Relaxed point defects in HfTa3SiB3O16 (P-4m2)

Each is one defect in a periodic cell, named by the atoms that it adds and removes. Nearby atoms may have rearranged, and its site needn't be the most stable one. Unless it was free, the lattice is the bulk crystal's, which may come from another functional.

One interstitial H atom (B6HHf2O32Si2Ta6, net moment 1 μB), relaxed in r2SCAN with the lattice free:
49
Lattice="-6.3264 0.003 -5.611 -0.0008 -6.3685 -5.6067 -12.6586 -12.7426 -11.2087" pbc="T T T"
O -17.895 -15.941 -19.141
O -15.773 -17.11 -17.906
O -15.824 -14.729 -17.893
Si -15.801 -15.926 -16.834
O -14.71 -12.796 -16.464
O -16.898 -12.731 -16.452
O -14.625 -15.91 -15.754
B -15.808 -12.777 -15.509
Ta -12.641 -15.932 -15.313
O -12.626 -13.924 -14.948
O -12.875 -11.608 -14.89
H -13.855 -11.557 -14.792
O -15.701 -11.664 -14.496
B -12.649 -12.896 -13.944
O -11.48 -9.56 -13.576
O -13.719 -9.492 -13.568
O -13.803 -12.864 -13.051
O -11.5 -12.731 -13.094
Ta -9.476 -12.736 -12.717
B -12.631 -9.54 -12.545
O -9.478 -10.737 -12.273
O -9.517 -8.362 -12.272
O -12.65 -10.642 -11.605
O -12.599 -8.452 -11.593
Hf -12.647 -12.703 -11.213
Si -9.482 -9.549 -11.207
O -8.404 -6.354 -10.847
O -10.597 -6.306 -10.824
O -10.659 -9.574 -10.128
O -8.292 -9.524 -10.139
B -9.488 -6.339 -9.886
Ta -6.3 -9.397 -9.724
O -6.288 -7.477 -9.351
O -6.334 -5.179 -9.351
O -9.489 -7.441 -8.874
O -9.471 -5.185 -8.874
Ta -9.484 -9.532 -8.405
B -6.313 -6.307 -8.411
O -7.485 -3.171 -7.927
O -7.458 -6.34 -7.483
O -5.151 -6.327 -7.492
Ta -3.161 -6.369 -7.093
B -6.317 -3.183 -6.908
O -6.301 -2.057 -5.977
O -6.336 -4.258 -5.928
Hf -6.316 -6.39 -5.646
O -4.323 -3.209 -4.549
O -3.175 -1.178 -3.277
Ta -3.14 -3.184 -2.801
